Relaxed structures: P63/mmc Ti2AlN(0001) on I-42d AgGaTe2(101)

12 cells of Ti2AlN(0001) on 2 of AgGaTe2(101), with [5-4-10] along [11-1]; the film is strained by −1.9% and −4.6% in the plane and +2.0% along its normal. The learned potential PET-MAD placed the film on the substrate, for up to three pairs of terminations. DFT then relaxed up to 6 Å on each side of the interface, with the rest of the substrate held and the rest of the film rigid, and the same atoms of each slab alone.

The interface (16 Ag, 24 Al, 16 Ga, 24 N, 32 Te and 48 Ti atoms), relaxed in r2SCAN+rVV10:
160
Lattice="-3.1598 6.8112 0 -9.4794 -6.8112 0 0 0 48" pbc="T T F"
Te -5.369 -2.787 6.902
Te -2.209 4.024 6.902
Ag -9.644 -4.25 7.626
Ag -6.484 2.561 7.626
Ag -9.834 -1.406 8.331
Ag -3.514 -1.406 8.331
Te -10.905 1.196 8.813
Te -4.585 1.196 8.813
Ga -6.234 -3.451 9.262
Ga -3.075 3.361 9.262
Te -7.75 -1.418 10.078
Te -4.59 5.393 10.078
Ga -9.465 -6.113 10.755
Ga -6.306 0.698 10.755
Te -7.892 2.707 11.343
Te -1.572 2.707 11.343
Ag -9.479 -1.984 12.16
Ag -3.16 -1.984 12.16
Te -11.171 0.085 12.86
Te -4.852 0.085 12.86
Ag -9.479 2.154 13.56
Ag -3.16 2.154 13.56
Te -7.899 -2.535 14.359
Te -4.74 4.276 14.359
Ga -6.32 -0.518 14.959
Ga -3.16 6.293 14.959
Te -7.788 1.551 15.659
Te -1.468 1.551 15.659
Ga -9.479 -3.191 16.359
Ga -6.32 3.62 16.359
Te -11.059 -1.174 16.96
Te -4.74 -1.173 16.96
Ag -9.479 0.948 17.759
Ag -3.16 0.948 17.759
Te -8.011 -3.794 18.458
Te -4.852 3.017 18.458
Ag -6.32 -1.725 19.158
Ag -3.16 5.086 19.158
Te -7.899 0.396 19.957
Te -1.58 0.396 19.957
Ga -9.479 -4.398 20.558
Ga -6.32 2.414 20.558
Te -10.947 -2.328 21.258
Te -4.628 -2.328 21.258
Ga -9.479 -0.259 21.957
Ga -3.16 -0.259 21.957
Te -7.899 -5.053 22.558
Te -4.74 1.758 22.558
Ag -6.515 -2.66 23.227
Ag -3.237 4.144 23.385
Te -2.216 -1.131 24.211
Te -8.49 -1.046 24.164
Ag -6.677 0.93 24.207
Ag -9.595 -6.298 24.254
Te -10.745 -3.864 25.356
Te -8.217 2.981 25.392
Te -11.284 -0.115 27.33
Te -4.617 0.727 27.34
Te -7.422 -1.064 27.409
Te -4.563 4.632 27.428
Ga -9.687 -2.897 27.533
Ga -2.034 1.778 27.531
Ga -9.408 2.067 27.532
Ga -4.119 -2.856 27.576
Ti -5.486 -0.891 29.546
Ti -0.509 -0.324 29.533
Ti -7.612 -5.426 29.642
Ti -7.877 -2.614 29.608
Ti -8.149 0.297 29.648
Ti -5.78 1.996 29.583
Ti -10.247 -4.292 29.723
Ti -2.871 -2.045 29.707
Ti -10.531 -1.444 29.659
Ti -3.11 0.811 29.67
Ti -3.353 3.661 29.678
Ti -8.381 3.058 29.753
N -6.219 -2.387 30.81
N -8.841 -1.259 30.799
N -3.848 -0.695 30.833
N -11.492 -0.127 30.839
N -6.468 0.44 30.775
N -4.106 2.141 30.808
N -4.35 4.982 30.847
N -8.576 -4.103 30.857
N -11.202 -2.959 30.872
N -1.467 0.988 30.858
N -9.131 1.567 30.895
N -6.726 3.285 30.901
Ti -9.291 -5.625 32.032
Ti -6.926 -3.901 32.042
Ti -9.543 -2.762 32.044
Ti -4.564 -2.193 32.039
Ti -7.181 -1.065 32.007
Ti -2.175 -0.507 32.033
Ti -9.816 0.05 32.045
Ti -4.832 0.636 32
Ti -7.431 1.75 32.045
Ti -2.713 5.176 32.047
Ti -2.449 2.329 32.059
Ti -5.064 3.457 32.053
Al -7.641 -5.405 34.303
Al -10.274 -4.269 34.303
Al -5.271 -3.702 34.303
Al -7.904 -2.567 34.303
Al -2.901 -1.999 34.303
Al -10.537 -1.431 34.303
Al -5.534 -0.864 34.303
Al -0.531 -0.296 34.303
Al -8.168 0.271 34.303
Al -3.164 0.839 34.303
Al -5.798 1.974 34.303
Al -3.428 3.677 34.303
Ti -9.3 -5.602 36.539
Ti -6.93 -3.899 36.539
Ti -9.564 -2.764 36.539
Ti -4.561 -2.196 36.539
Ti -7.194 -1.061 36.539
Ti -2.191 -0.494 36.539
Ti -9.827 0.074 36.539
Ti -4.824 0.642 36.539
Ti -7.457 1.777 36.539
Ti -2.454 2.345 36.539
Ti -5.087 3.48 36.539
Ti -2.717 5.183 36.539
N -8.592 -4.093 37.735
N -11.225 -2.958 37.735
N -6.222 -2.39 37.735
N -8.855 -1.255 37.735
N -3.852 -0.687 37.735
N -11.489 -0.12 37.735
N -6.485 0.448 37.735
N -1.482 1.015 37.735
N -9.119 1.583 37.735
N -4.116 2.151 37.735
N -6.749 3.286 37.735
N -4.379 4.989 37.735
Ti -7.619 -5.423 38.931
Ti -10.252 -4.287 38.931
Ti -5.25 -3.72 38.931
Ti -7.883 -2.585 38.931
Ti -2.88 -2.017 38.931
Ti -10.516 -1.449 38.931
Ti -5.513 -0.882 38.931
Ti -0.51 -0.314 38.931
Ti -8.146 0.253 38.931
Ti -3.143 0.821 38.931
Ti -5.776 1.956 38.931
Ti -3.406 3.659 38.931
Al -9.269 -5.622 41.184
Al -6.899 -3.919 41.184
Al -9.533 -2.784 41.184
Al -4.53 -2.216 41.184
Al -7.163 -1.081 41.184
Al -2.16 -0.514 41.184
Al -9.796 0.054 41.184
Al -4.793 0.622 41.184
Al -7.426 1.757 41.184
Al -2.423 2.324 41.184
Al -5.056 3.46 41.184
Al -2.686 5.162 41.184

The strained slab of P63/mmc Ti2AlN(0001) alone (24 Al, 24 N and 48 Ti atoms), relaxed in r2SCAN+rVV10:
96
Lattice="-3.1598 6.8112 0 -9.4794 -6.8112 0 0 0 25.6" pbc="T T F"
Ti -7.595 -5.438 7.036
Ti -10.228 -4.302 7.036
Ti -5.225 -3.735 7.036
Ti -7.858 -2.599 7.036
Ti -2.855 -2.032 7.036
Ti -10.491 -1.464 7.036
Ti -5.488 -0.897 7.036
Ti -0.485 -0.329 7.036
Ti -8.121 0.238 7.036
Ti -3.119 0.806 7.036
Ti -5.752 1.941 7.036
Ti -3.382 3.644 7.036
N -8.567 -4.112 8.21
N -11.2 -2.977 8.21
N -6.197 -2.409 8.21
N -8.83 -1.274 8.21
N -3.827 -0.707 8.21
N -11.463 -0.139 8.21
N -6.46 0.429 8.21
N -1.457 0.996 8.21
N -9.094 1.564 8.21
N -4.091 2.131 8.21
N -6.724 3.267 8.21
N -4.354 4.97 8.21
Ti -9.274 -5.625 9.408
Ti -6.904 -3.922 9.408
Ti -9.537 -2.787 9.408
Ti -4.534 -2.219 9.408
Ti -7.167 -1.084 9.408
Ti -2.164 -0.516 9.408
Ti -9.8 0.051 9.408
Ti -4.797 0.619 9.408
Ti -7.431 1.754 9.408
Ti -2.427 2.322 9.408
Ti -5.061 3.457 9.408
Ti -2.691 5.16 9.408
Al -7.623 -5.42 11.678
Al -10.256 -4.285 11.678
Al -5.253 -3.717 11.678
Al -7.886 -2.582 11.678
Al -2.883 -2.014 11.678
Al -10.519 -1.446 11.678
Al -5.516 -0.879 11.678
Al -0.513 -0.311 11.678
Al -8.149 0.256 11.678
Al -3.146 0.824 11.678
Al -5.779 1.959 11.678
Al -3.41 3.662 11.678
Ti -9.282 -5.617 13.915
Ti -6.912 -3.914 13.915
Ti -9.545 -2.779 13.915
Ti -4.542 -2.211 13.915
Ti -7.176 -1.076 13.915
Ti -2.172 -0.509 13.915
Ti -9.809 0.059 13.915
Ti -4.806 0.627 13.915
Ti -7.439 1.762 13.915
Ti -2.436 2.329 13.915
Ti -5.069 3.465 13.915
Ti -2.699 5.167 13.915
N -8.574 -4.108 15.111
N -11.207 -2.973 15.111
N -6.204 -2.405 15.111
N -8.837 -1.27 15.111
N -3.834 -0.702 15.111
N -11.47 -0.135 15.111
N -6.467 0.433 15.111
N -1.464 1 15.111
N -9.1 1.568 15.111
N -4.097 2.136 15.111
N -6.731 3.271 15.111
N -4.361 4.973 15.111
Ti -7.601 -5.438 16.307
Ti -10.234 -4.303 16.307
Ti -5.231 -3.735 16.307
Ti -7.864 -2.6 16.307
Ti -2.861 -2.032 16.307
Ti -10.498 -1.465 16.307
Ti -5.495 -0.897 16.307
Ti -0.492 -0.33 16.307
Ti -8.128 0.238 16.307
Ti -3.125 0.806 16.307
Ti -5.758 1.941 16.307
Ti -3.388 3.644 16.307
Al -9.251 -5.637 18.56
Al -6.881 -3.934 18.56
Al -9.514 -2.799 18.56
Al -4.511 -2.232 18.56
Al -7.144 -1.096 18.56
Al -2.141 -0.529 18.56
Al -9.778 0.039 18.56
Al -4.775 0.606 18.56
Al -7.408 1.742 18.56
Al -2.405 2.309 18.56
Al -5.038 3.444 18.56
Al -2.668 5.147 18.56

The interface (16 Ag, 24 Al, 16 Ga, 24 N, 32 Te and 48 Ti atoms), relaxed in r2SCAN+rVV10:
160
Lattice="-3.1598 6.8112 0 -9.4794 -6.8112 0 0 0 48" pbc="T T F"
Te -7.819 -5.548 6.809
Te -4.66 1.263 6.809
Te -7.886 -1.323 7.75
Te -4.727 5.488 7.75
Ga -6.712 -3.6 8.02
Ga -3.552 3.211 8.02
Ga -9.507 -6.21 8.678
Ga -6.348 0.601 8.678
Te -7.775 2.736 9.441
Te -1.456 2.736 9.441
Ag -9.338 -1.855 10.057
Ag -3.018 -1.855 10.057
Te -11.207 0.058 10.817
Te -4.888 0.058 10.817
Ag -9.51 2.126 11.521
Ag -3.191 2.126 11.521
Te -7.899 -2.535 12.335
Te -4.74 4.276 12.335
Ga -6.32 -0.518 12.936
Ga -3.16 6.293 12.936
Te -7.788 1.551 13.636
Te -1.468 1.551 13.636
Ga -9.479 -3.191 14.336
Ga -6.32 3.62 14.336
Te -11.059 -1.174 14.936
Te -4.74 -1.173 14.936
Ag -9.479 0.948 15.735
Ag -3.16 0.948 15.735
Te -8.011 -3.794 16.435
Te -4.852 3.017 16.435
Ag -6.32 -1.725 17.135
Ag -3.16 5.086 17.135
Te -7.899 0.396 17.934
Te -1.58 0.396 17.934
Ga -9.479 -4.398 18.534
Ga -6.32 2.414 18.534
Te -10.947 -2.328 19.234
Te -4.628 -2.328 19.234
Ga -9.479 -0.259 19.934
Ga -3.16 -0.259 19.934
Te -7.899 -5.053 20.535
Te -4.74 1.758 20.535
Ag -6.32 -2.932 21.334
Ag -3.16 3.88 21.334
Te -8.011 -0.863 22.033
Te -1.692 -0.862 22.033
Ag -9.479 -5.604 22.733
Ag -6.32 1.207 22.733
Te -10.915 -3.346 23.446
Te -7.875 3.349 23.524
Ga -3.226 -1.382 24.03
Ga -9.187 -1.428 24.624
Te -4.757 0.543 24.913
Te -10.995 0.777 24.952
Ga -3.273 2.721 25.049
Ga -9.148 2.435 25.608
Te -4.465 5.017 25.79
Ag -9.24 -1.685 27.308
Ag -3.856 -0.926 27.443
Te -7.526 1.203 27.446
Te -6.553 -2.516 27.455
Ag -11.705 -0.286 27.451
Ag -5.416 3.206 27.542
Te -2.325 1.941 27.565
Ti -10.356 -4.616 29.737
Ti -8.043 -2.927 29.732
Ti -10.687 -1.776 29.735
Ti -5.629 -1.22 29.709
Ti -8.31 -0.117 29.679
Ti -10.938 1.039 29.743
Ti -5.939 1.623 29.729
Ti -8.588 2.755 29.671
Ti -3.57 3.336 29.722
Ti -3.824 6.158 29.702
Ti -3.302 0.47 29.77
Ti -6.196 4.499 29.792
N -8.72 -4.436 30.933
N -6.379 -2.723 30.911
N -9.019 -1.607 30.912
N -11.651 -0.454 30.922
N -6.653 0.094 30.889
N -1.631 0.69 30.9
N -9.269 1.234 30.887
N -4.269 1.824 30.896
N -6.912 2.945 30.889
N -1.893 3.506 30.896
N -4.542 4.663 30.926
N -4.019 -1.02 30.965
Ti -9.458 -5.946 32.109
Ti -7.071 -4.247 32.105
Ti -9.723 -3.105 32.106
Ti -4.723 -2.547 32.117
Ti -7.348 -1.403 32.094
Ti -2.338 -0.821 32.125
Ti -9.977 -0.264 32.109
Ti -4.995 0.313 32.113
Ti -7.62 1.433 32.083
Ti -2.611 2.009 32.105
Ti -5.247 3.139 32.103
Ti -2.875 4.837 32.106
Al -10.442 -4.6 34.374
Al -8.072 -2.897 34.374
Al -10.705 -1.762 34.374
Al -5.702 -1.194 34.374
Al -8.335 -0.059 34.374
Al -3.332 0.508 34.374
Al -10.968 1.076 34.374
Al -5.965 1.644 34.374
Al -8.598 2.779 34.374
Al -3.595 3.346 34.374
Al -6.229 4.481 34.374
Al -3.859 6.184 34.374
Ti -9.468 -5.933 36.61
Ti -7.098 -4.23 36.61
Ti -9.731 -3.095 36.61
Ti -4.728 -2.527 36.61
Ti -7.361 -1.392 36.61
Ti -2.358 -0.824 36.61
Ti -9.994 -0.257 36.61
Ti -4.991 0.311 36.61
Ti -7.625 1.446 36.61
Ti -2.622 2.014 36.61
Ti -5.255 3.149 36.61
Ti -2.885 4.852 36.61
N -8.759 -4.424 37.806
N -6.39 -2.721 37.806
N -9.023 -1.586 37.806
N -4.02 -1.018 37.806
N -11.656 -0.45 37.806
N -6.653 0.117 37.806
N -1.65 0.685 37.806
N -9.286 1.252 37.806
N -4.283 1.82 37.806
N -6.916 2.955 37.806
N -1.913 3.523 37.806
N -4.547 4.658 37.806
Ti -10.42 -4.618 39.002
Ti -8.05 -2.915 39.002
Ti -10.683 -1.78 39.002
Ti -5.68 -1.213 39.002
Ti -8.313 -0.077 39.002
Ti -3.31 0.49 39.002
Ti -10.947 1.058 39.002
Ti -5.944 1.625 39.002
Ti -8.577 2.761 39.002
Ti -3.574 3.328 39.002
Ti -6.207 4.463 39.002
Ti -3.837 6.166 39.002
Al -9.437 -5.953 41.255
Al -7.067 -4.25 41.255
Al -9.7 -3.115 41.255
Al -4.697 -2.547 41.255
Al -7.33 -1.412 41.255
Al -2.327 -0.844 41.255
Al -9.963 -0.277 41.255
Al -4.96 0.291 41.255
Al -7.593 1.426 41.255
Al -2.591 1.994 41.255
Al -5.224 3.129 41.255
Al -2.854 4.832 41.255
